Relaxed structures from a DFT study of interstitial H in amorphous In2O3

They can include metastable forms and reference structures, such as a clean host or a free molecule. Learned potentials proposed many of the starting structures, and made any amorphous part.

A periodic cell (HIn72O108, charge -1), relaxed in r2SCAN:
181
Lattice="13.4333 0 0 0 13.4333 0 0 0 13.4333" pbc="T T T"
O 12.016 0.246 0.138
O 6.823 3.081 0.234
In 9.913 6.724 0.206
In 2.066 10.795 0.203
In 9.807 10.155 0.289
In 7.589 1.178 0.397
O 1.051 4.003 0.405
O 5.55 7.391 0.389
O 3.926 4.71 0.716
In 12.667 11.672 0.846
In 12.535 4.765 0.851
O 3.127 12.41 0.923
O 11.184 8.438 1.04
O 0.48 9.627 1.07
O 6.01 13.409 1.308
In 2.718 2.923 1.405
In 7.888 4.469 1.352
In 7.252 8.333 1.444
O 1.111 1.435 1.466
O 3.41 9.604 1.524
O 6.036 10.122 1.451
In 10.622 0.447 1.758
O 12.012 2.858 1.765
O 8.401 6.562 1.775
In 7.432 11.778 1.766
O 10.895 5.486 1.946
O 0.098 6.548 1.914
O 10.782 11.594 1.898
O 8.589 9.912 2.049
In 4.824 6.253 2.064
In 1.881 8.257 2.066
O 8.586 0.247 2.241
O 0.518 12.033 2.419
O 8.997 3.172 2.506
O 6.248 4.89 2.61
In 2.146 13.265 2.562
O 3.564 1.472 2.762
O 2.945 6.616 2.832
In 11.598 7.278 2.759
In 4.647 10.467 3.048
In 13.386 2.135 3.225
O 1.825 3.567 3.214
In 5.276 0.382 3.349
O 6.318 7.638 3.336
O 11.947 0.519 3.38
O 6.388 2.114 3.387
In 10.134 10.152 3.428
In 10.718 3.873 3.478
In 1.138 5.539 3.481
O 6.296 11.868 3.584
O 3.607 12.197 3.814
O 9.995 8 3.929
In 8.335 1.665 3.953
In 8.192 6.755 4.038
O 1.394 8.862 4.005
O 11.995 10.398 4.232
O 12.739 3.914 4.284
In 12.916 12.3 4.289
In 6.062 3.94 4.447
O 1.23 0.913 4.475
O 12.556 7.013 4.539
In 2.987 2.367 4.63
O 10.129 2.295 4.829
O 9.611 5.25 4.771
O 4.678 9.403 4.829
O 9.041 10.817 4.996
O 4.157 4.048 5.191
In 13.018 8.959 5.201
O 4.541 0.986 5.43
O 1.469 5.616 5.445
H 0.78 11.603 5.352
In 7.255 11.742 5.435
O 7.845 0.265 5.45
O 6.829 5.695 5.466
In 2.75 8.848 5.533
In 5.864 7.788 5.61
O 7.292 2.896 5.836
In 10.835 6.679 5.805
O 7.997 8.018 5.923
In 3.626 12.337 5.949
In 0.191 4.139 6.292
O 12.297 13.182 6.284
In 10.906 1.481 6.505
O 1.97 2.786 6.456
In 3.199 5.288 6.541
O 3.838 7.303 6.495
In 8.445 4.363 6.621
In 0.658 0.827 6.653
In 6.388 1.114 6.675
O 11.246 8.57 6.654
In 9.284 9.591 6.67
O 2.735 10.585 6.686
O 5.554 12.194 6.719
O 0.852 8.578 6.773
O 12.264 5.583 6.959
O 12.714 2.427 7.148
O 2.505 0.061 7.263
O 7.75 10.968 7.343
O 9.555 5.963 7.442
In 3.262 1.87 7.847
O 9.892 3.104 7.772
O 6.025 8.084 7.833
O 1.478 5.258 7.917
In 0.339 6.963 7.99
O 10.324 0.262 8.124
O 5.255 2.197 8.133
In 7.804 7.035 8.127
O 10.432 10.916 8.072
In 1.526 10.088 8.302
In 12.027 12.287 8.308
In 5.984 10.787 8.403
O 7.567 0.698 8.509
In 11.041 4.795 8.494
O 4.056 5.23 8.546
O 7.349 4.873 8.58
O 9.084 8.583 8.614
In 4.144 7.781 8.718
O 0.192 0.343 8.806
In 11.198 8.86 8.841
In 8.867 12.124 8.776
O 12.912 10.285 8.88
O 1.997 8.115 9.079
O 4.318 9.888 9.157
In 5.573 4.071 9.313
O 12.176 6.989 9.315
In 9.329 1.683 9.359
O 2.135 2.642 9.405
O 12.846 4.147 9.518
In 12.993 2.131 9.674
In 2.252 4.784 9.751
O 5.527 12.422 9.755
O 1.903 11.369 9.852
In 6.158 0.963 10.036
O 7.697 10.72 10.007
O 7.709 7.005 10.4
O 10.352 4.954 10.485
O 12.148 12.44 10.492
In 3.835 11.389 10.622
O 11.085 1.731 10.656
O 5.007 2.542 10.708
In 8.24 4.996 10.743
O 8.969 13.119 10.658
O 8.364 2.883 10.771
O 3.961 7.138 10.759
In 8.509 8.929 10.805
O 10.62 9.28 10.826
In 0.911 12.913 10.8
In 12.422 5.591 10.992
O 1.125 5.986 11.107
In 12.423 10.444 11.122
In 2.065 8.099 11.23
In 2.824 2.019 11.307
O 6.11 5.002 11.327
O 3.102 13.368 11.352
O 0.675 1.523 11.504
O 0.098 8.774 11.542
O 3.145 4.154 11.557
In 5.863 7.075 11.624
In 7.115 11.914 11.603
O 6.361 9.062 11.754
In 10.694 13.264 11.856
O 6.47 0.485 12.093
In 10.121 3.124 12.08
O 3.096 9.8 12.064
O 5.147 11.51 12.368
O 12.101 3.645 12.513
O 0.536 11.676 12.516
In 5.124 3.622 12.634
O 11.24 11.201 12.718
O 9.019 4.91 12.918
O 11.939 6.369 12.859
In 2.259 5.447 12.951
O 8.769 8.407 12.998
O 9.614 1.349 13.242
O 3.795 1.987 13.239
In 4.9 9.553 13.2
In 4.529 13.388 13.171
O 8.326 11.69 13.285
In 13.198 1.99 13.377
O 1.862 7.428 13.374
In 13.086 8.048 13.414

A periodic cell (HIn72O108, charge -1), relaxed in HSE06:
181
Lattice="13.4333 0 0 0 13.4333 0 0 0 13.4333" pbc="T T T"
O 12.001 0.23 0.15
O 6.833 3.081 0.228
In 9.932 6.717 0.216
In 2.081 10.789 0.188
In 9.818 10.149 0.308
In 7.588 1.178 0.386
O 1.057 4.002 0.404
O 5.566 7.396 0.384
O 3.921 4.7 0.691
In 12.542 4.751 0.849
In 12.682 11.663 0.838
O 3.115 12.415 0.908
O 11.218 8.404 1.049
O 0.515 9.614 1.065
O 6.017 13.413 1.3
In 2.715 2.905 1.392
In 7.894 4.468 1.351
O 1.11 1.433 1.47
In 7.266 8.328 1.456
O 3.421 9.618 1.525
O 6.04 10.113 1.465
In 10.616 0.381 1.77
O 12.034 2.861 1.772
O 8.407 6.553 1.762
In 7.421 11.773 1.766
O 10.912 5.472 1.945
O 0.114 6.526 1.943
O 10.802 11.561 1.906
In 4.844 6.242 2.024
O 8.593 9.918 2.049
In 1.902 8.275 2.068
O 8.59 0.243 2.243
O 0.508 12.046 2.415
O 8.989 3.198 2.533
O 6.233 4.869 2.582
In 2.146 13.256 2.557
O 3.556 1.459 2.762
O 2.981 6.635 2.79
In 11.604 7.245 2.771
In 4.655 10.46 3.062
In 13.379 2.126 3.228
O 1.843 3.563 3.194
In 5.273 0.39 3.346
O 6.349 7.621 3.325
O 11.943 0.504 3.373
O 6.39 2.11 3.405
In 1.238 5.535 3.438
In 10.128 10.14 3.449
In 10.716 3.866 3.493
O 6.292 11.878 3.582
O 3.603 12.185 3.813
In 8.333 1.666 3.944
O 9.992 8.008 3.896
In 8.209 6.77 4.045
O 1.396 8.827 4.017
O 12.713 3.869 4.294
O 11.979 10.409 4.272
In 12.908 12.298 4.287
In 6.055 3.949 4.432
O 1.23 0.947 4.478
In 2.986 2.37 4.628
O 12.514 7.032 4.569
O 10.112 2.278 4.836
O 9.623 5.267 4.78
O 4.667 9.349 4.806
O 9.009 10.802 4.996
O 4.152 4.062 5.164
In 13.01 8.953 5.194
H 0.806 11.666 5.331
O 7.811 0.29 5.449
O 4.541 0.988 5.413
O 1.463 5.593 5.41
O 6.835 5.695 5.435
In 7.255 11.771 5.433
In 2.745 8.854 5.545
In 5.862 7.752 5.611
O 7.265 2.925 5.849
In 10.828 6.679 5.836
O 7.988 8.022 5.92
In 3.603 12.355 5.941
In 0.169 4.155 6.26
O 12.294 13.19 6.302
In 10.909 1.488 6.51
O 1.985 2.824 6.456
In 3.178 5.274 6.535
O 3.798 7.295 6.505
In 0.64 0.845 6.648
In 8.43 4.37 6.625
In 6.375 1.149 6.672
O 11.202 8.577 6.657
In 9.248 9.595 6.678
O 2.726 10.591 6.689
O 5.534 12.188 6.688
O 0.825 8.596 6.777
O 12.249 5.578 6.985
O 12.713 2.439 7.108
O 2.489 0.098 7.233
O 7.745 11.01 7.353
O 9.54 5.947 7.453
O 9.88 3.096 7.774
O 6.007 7.958 7.807
In 3.236 1.895 7.852
O 1.462 5.286 7.91
In 0.344 6.983 7.994
O 10.314 0.272 8.125
O 5.228 2.168 8.144
O 10.427 10.931 8.068
In 7.811 7.024 8.153
In 1.501 10.111 8.296
In 12.017 12.308 8.32
In 5.978 10.888 8.396
O 7.555 0.717 8.528
In 11.031 4.754 8.49
O 4.018 5.114 8.523
O 7.346 4.861 8.599
O 9.061 8.595 8.615
In 4.138 7.832 8.704
O 0.171 0.365 8.821
In 11.182 8.887 8.82
In 8.881 12.122 8.796
O 12.905 10.315 8.879
O 2.006 8.164 9.082
O 4.382 9.907 9.153
In 5.574 4.067 9.317
O 12.208 7.054 9.316
In 9.326 1.679 9.368
O 2.119 2.623 9.426
O 12.824 4.134 9.539
In 12.996 2.128 9.733
In 2.235 4.758 9.731
O 5.488 12.45 9.749
O 1.924 11.389 9.835
In 6.133 0.961 10.031
O 7.692 10.743 10.026
O 7.721 7.006 10.414
O 10.363 5.002 10.465
O 12.157 12.429 10.509
In 3.838 11.382 10.624
O 11.083 1.722 10.664
O 5.024 2.551 10.714
O 3.979 7.159 10.719
O 8.992 13.113 10.663
O 8.416 2.907 10.78
In 8.256 5.003 10.758
In 8.506 8.937 10.81
O 10.609 9.306 10.791
In 0.914 12.902 10.806
In 12.417 5.641 10.957
O 1.131 5.985 11.077
In 12.409 10.429 11.123
In 2.069 8.091 11.228
In 2.823 2.012 11.318
O 6.116 5.009 11.334
O 3.107 13.369 11.36
O 0.677 1.501 11.533
O 3.131 4.142 11.542
In 5.863 7.077 11.611
O 0.113 8.791 11.571
In 7.134 11.924 11.622
O 6.382 9.046 11.778
In 10.707 13.264 11.857
O 6.477 0.477 12.083
In 10.127 3.11 12.1
O 3.116 9.789 12.066
O 5.158 11.51 12.359
O 12.091 3.608 12.538
O 0.548 11.672 12.521
In 5.13 3.622 12.632
O 11.25 11.181 12.731
O 9.04 4.908 12.921
In 2.248 5.426 12.93
O 11.966 6.353 12.853
O 8.815 8.41 12.998
O 9.606 1.333 13.244
O 3.806 1.983 13.234
In 4.923 9.56 13.203
In 4.53 13.38 13.171
O 8.325 11.675 13.3
In 13.183 1.972 13.401
O 1.862 7.401 13.36
In 13.107 8.032 13.426

A periodic cell (HIn72O108, charge -1), relaxed in r2SCAN:
181
Lattice="13.4333 0 0 0 13.4333 0 0 0 13.4333" pbc="T T T"
In 9.771 9.96 0.04
In 13.115 8.045 0.096
In 2.063 10.781 0.146
O 11.97 0.344 0.182
In 7.543 1.142 0.329
O 6.787 3.047 0.278
In 9.928 6.639 0.26
O 1.092 3.999 0.386
O 5.55 7.38 0.355
O 3.953 4.702 0.734
In 12.585 4.792 0.841
O 3.008 12.438 0.923
In 12.668 11.8 0.969
O 11.171 8.395 1.075
O 0.514 9.69 1.137
O 6.005 13.355 1.294
In 2.739 2.898 1.393
In 7.933 4.383 1.368
In 7.303 8.3 1.408
O 6.116 10.108 1.431
O 1.116 1.418 1.465
O 3.472 9.651 1.504
In 10.56 1.233 1.589
O 12.084 2.889 1.643
In 7.535 11.757 1.725
O 8.416 6.48 1.811
O 0.136 6.542 1.94
O 10.949 5.452 2.01
O 8.732 9.917 1.953
O 8.655 0.256 2.111
In 4.902 6.242 2.07
In 1.946 8.333 2.102
O 9.222 3.005 2.389
O 11.155 11.53 2.508
In 2.132 13.249 2.641
O 6.329 4.857 2.652
O 0.361 12.202 2.692
O 3.588 1.468 2.759
In 11.655 7.249 2.814
O 3.028 6.686 2.854
In 4.752 10.428 3.058
In 13.416 2.185 3.194
O 1.817 3.573 3.185
In 5.311 0.375 3.325
O 6.31 7.666 3.257
O 11.627 0.952 3.372
O 6.478 2.099 3.417
In 1.285 5.579 3.452
In 10.191 9.954 3.451
In 10.718 3.926 3.597
O 6.41 11.853 3.573
O 3.684 12.179 3.787
In 8.403 1.558 3.899
O 9.963 7.91 3.948
In 8.118 6.727 4.044
O 1.363 8.979 3.995
In 12.214 12.501 4.056
O 12.7 3.864 4.321
O 1.25 0.957 4.454
In 6.056 3.928 4.501
In 3 2.366 4.625
O 12.554 7.132 4.62
O 9.56 5.275 4.782
O 4.674 9.375 4.842
O 9.226 10.811 5.031
O 9.856 2.564 5.076
O 4.114 4.09 5.11
In 12.916 9.203 5.233
O 4.575 0.978 5.391
O 1.467 5.601 5.426
O 6.737 5.755 5.447
In 7.389 11.731 5.407
O 7.954 0.267 5.472
In 2.704 8.837 5.536
In 5.83 7.778 5.656
In 10.828 6.716 5.828
O 7.981 8.036 5.936
In 3.701 12.323 5.935
O 7.123 2.94 6.006
O 12.215 13.342 5.979
In 0.189 4.16 6.302
H 0.643 11.582 6.312
O 1.98 2.814 6.449
In 10.882 1.529 6.52
In 3.185 5.275 6.548
O 3.795 7.305 6.531
In 0.615 0.851 6.575
In 8.587 4.202 6.584
O 2.677 10.63 6.607
In 6.399 1.056 6.673
O 0.828 8.513 6.716
O 11.222 8.573 6.748
In 9.297 9.552 6.737
O 5.636 12.226 6.687
O 13.388 11.117 6.807
O 12.24 5.578 6.962
O 2.469 0.06 7.154
O 12.72 2.436 7.169
O 7.789 10.957 7.321
O 9.537 5.91 7.425
In 3.226 1.841 7.839
O 9.952 3.083 7.872
O 1.448 5.288 7.922
O 6.012 8.046 7.857
In 0.284 6.987 7.984
O 10.396 0.213 8.098
In 7.775 6.953 8.089
O 5.227 2.068 8.165
In 1.35 10.102 8.23
O 10.433 10.862 8.16
In 12.081 12.159 8.29
In 6.011 10.812 8.383
O 7.6 0.642 8.506
In 11.05 4.845 8.545
O 4.027 5.091 8.517
O 7.361 4.816 8.582
O 0.137 0.285 8.715
In 4.092 7.845 8.707
O 9.064 8.508 8.684
In 8.899 12.124 8.787
In 11.136 8.822 9.02
O 1.945 8.16 9.079
O 4.332 9.922 9.101
O 12.82 10.093 9.194
In 5.584 4.003 9.271
In 9.353 1.622 9.379
O 2.093 2.611 9.389
O 12.127 6.933 9.36
O 12.846 4.138 9.533
In 13.001 2.11 9.588
In 2.236 4.767 9.742
O 5.502 12.412 9.749
O 1.857 11.355 9.804
In 6.153 0.943 10.008
O 7.67 10.73 9.965
O 7.628 6.957 10.379
O 10.325 4.969 10.527
O 12.14 12.423 10.536
O 11.119 1.732 10.64
In 3.795 11.367 10.579
O 5 2.513 10.71
O 8.348 2.86 10.736
In 8.19 4.965 10.72
O 3.914 7.122 10.719
O 9.002 13.12 10.67
In 8.367 8.887 10.777
In 0.883 12.882 10.787
In 12.456 5.554 11.044
O 1.14 5.992 11.123
O 10.451 9.344 11.072
In 2.005 8.099 11.216
In 2.835 1.99 11.276
O 6.08 4.968 11.325
In 12.385 10.455 11.281
O 3.075 13.331 11.347
O 0.679 1.496 11.448
O 3.129 4.129 11.554
In 5.807 7.042 11.603
In 7.061 11.878 11.58
O 0.06 8.77 11.666
O 6.32 9.052 11.699
In 10.712 13.297 11.881
In 10.167 3.199 11.968
O 3.086 9.78 12.031
O 6.445 0.446 12.071
O 5.099 11.489 12.365
O 12.154 3.689 12.467
In 5.117 3.6 12.625
O 0.49 11.725 12.581
O 9.025 4.851 12.947
O 11.952 6.373 12.897
O 11.238 11.254 12.943
In 2.303 5.463 12.95
O 8.66 8.228 13.019
O 9.561 1.473 13.13
O 3.792 1.959 13.223
In 4.907 9.535 13.206
O 8.33 11.582 13.2
In 4.479 13.348 13.187
In 13.28 2.018 13.312
O 1.89 7.439 13.412

A periodic cell (HIn72O108, charge -1), relaxed in HSE06:
181
Lattice="13.4333 0 0 0 13.4333 0 0 0 13.4333" pbc="T T T"
In 13.15 8.013 0.136
In 9.782 9.974 0.112
O 11.962 0.337 0.175
O 6.811 3.047 0.245
In 2.082 10.769 0.153
In 7.554 1.144 0.318
In 9.941 6.639 0.274
O 5.57 7.386 0.306
O 1.097 3.995 0.376
O 3.954 4.684 0.668
In 12.593 4.78 0.846
O 3.019 12.424 0.932
In 12.67 11.813 0.963
O 11.203 8.36 1.102
O 0.58 9.644 1.15
O 6.016 13.368 1.293
In 2.735 2.882 1.369
In 7.946 4.375 1.353
In 7.332 8.307 1.393
O 6.134 10.111 1.442
O 1.122 1.411 1.463
O 3.513 9.658 1.513
In 10.563 1.251 1.572
O 12.11 2.872 1.626
In 7.535 11.759 1.737
O 8.427 6.453 1.795
O 10.967 5.428 2.025
In 4.957 6.239 2.004
O 0.142 6.506 1.959
O 8.753 9.937 1.993
O 8.659 0.268 2.099
In 2.01 8.335 2.097
O 9.235 3.01 2.397
O 11.178 11.509 2.511
O 6.313 4.817 2.601
In 2.153 13.246 2.644
O 3.599 1.469 2.738
O 0.374 12.218 2.665
O 3.09 6.67 2.774
In 11.648 7.218 2.836
In 4.775 10.425 3.085
In 13.416 2.158 3.191
O 1.812 3.561 3.152
O 6.337 7.662 3.168
In 5.323 0.396 3.32
O 11.618 0.94 3.334
O 6.507 2.108 3.43
In 1.402 5.573 3.382
In 10.216 9.954 3.504
In 10.702 3.931 3.613
O 6.414 11.863 3.579
O 3.692 12.176 3.814
In 8.421 1.55 3.88
O 9.934 7.899 3.939
In 8.097 6.751 4.04
O 1.406 8.897 3.996
In 12.236 12.509 4.023
O 12.646 3.772 4.342
O 1.286 0.966 4.443
In 6.042 3.939 4.479
In 2.998 2.364 4.605
O 12.489 7.132 4.654
O 9.538 5.272 4.79
O 4.675 9.304 4.833
O 9.182 10.78 5.048
O 9.847 2.548 5.106
O 4.095 4.099 5.064
In 12.896 9.202 5.154
O 4.611 1.011 5.337
O 1.443 5.601 5.359
O 6.657 5.797 5.351
In 7.393 11.761 5.412
O 7.937 0.292 5.459
In 2.695 8.891 5.566
In 5.803 7.739 5.71
In 10.784 6.724 5.854
O 12.31 13.412 5.899
O 7.093 3.004 6.033
O 7.947 8.02 5.968
In 3.68 12.422 5.962
In 0.153 4.195 6.24
H 0.372 11.764 6.324
O 1.943 2.89 6.398
In 10.952 1.528 6.518
In 3.137 5.275 6.506
In 0.669 0.908 6.622
In 8.668 4.129 6.554
O 3.726 7.305 6.581
O 2.699 10.685 6.625
In 6.406 1.087 6.661
O 0.782 8.593 6.705
O 5.632 12.276 6.671
O 11.145 8.55 6.794
In 9.248 9.546 6.762
O 13.332 11.196 6.928
O 12.224 5.58 6.969
O 2.562 0.264 7.166
O 12.745 2.468 7.191
O 7.772 10.988 7.33
O 9.516 5.853 7.438
In 3.271 2.126 7.841
O 9.998 3.068 7.882
O 1.453 5.419 7.902
O 5.961 7.856 7.878
In 0.261 7.069 7.974
O 10.425 0.21 8.073
In 7.781 6.913 8.126
O 5.283 1.973 8.205
In 1.314 10.181 8.219
O 10.406 10.862 8.192
O 3.822 4.406 8.343
In 6.013 10.976 8.393
In 12.052 12.156 8.376
O 7.639 0.617 8.526
In 11.086 4.829 8.55
O 7.323 4.815 8.639
O 0.103 0.269 8.723
In 4.052 7.991 8.698
O 9.013 8.504 8.7
In 8.905 12.135 8.807
In 11.1 8.825 9.014
O 1.932 8.266 9.085
O 4.399 9.998 9.095
O 12.799 10.07 9.23
In 5.57 3.981 9.288
In 9.388 1.608 9.379
O 1.955 2.503 9.404
O 12.128 6.946 9.354
In 13.037 2.093 9.608
O 12.927 4.144 9.575
In 2.005 4.637 9.701
O 1.869 11.38 9.812
O 5.482 12.448 9.795
In 6.17 0.946 10.004
O 7.669 10.772 9.989
O 7.663 6.947 10.438
O 10.351 4.961 10.509
O 11.148 1.735 10.633
O 3.934 7.126 10.625
In 3.791 11.378 10.604
O 12.158 12.393 10.584
O 4.997 2.493 10.721
O 8.4 2.867 10.727
In 8.191 4.952 10.734
O 9.063 13.132 10.674
In 8.361 8.905 10.785
In 0.879 12.861 10.827
In 12.439 5.588 11.048
O 10.44 9.326 11.046
O 1.121 6.004 11.1
In 2.001 8.087 11.213
In 2.83 1.959 11.268
O 6.05 4.963 11.308
In 12.364 10.407 11.3
O 3.071 13.313 11.396
O 0.675 1.453 11.489
O 3.056 4.093 11.471
In 5.8 7.048 11.56
In 7.062 11.877 11.614
O 0.073 8.762 11.717
O 6.334 9.05 11.697
In 10.742 13.312 11.881
In 10.19 3.202 11.96
O 3.104 9.762 12.04
O 6.474 0.438 12.068
O 5.104 11.489 12.379
O 12.158 3.687 12.474
In 5.119 3.581 12.612
O 0.5 11.701 12.614
O 9.047 4.856 12.934
In 2.299 5.424 12.894
O 11.959 6.365 12.914
O 11.251 11.215 12.96
O 9.571 1.491 13.132
O 8.696 8.256 13.059
O 3.797 1.953 13.211
In 4.934 9.539 13.214
O 8.327 11.572 13.223
In 4.48 13.343 13.203
In 13.281 2.016 13.324
O 1.912 7.392 13.391
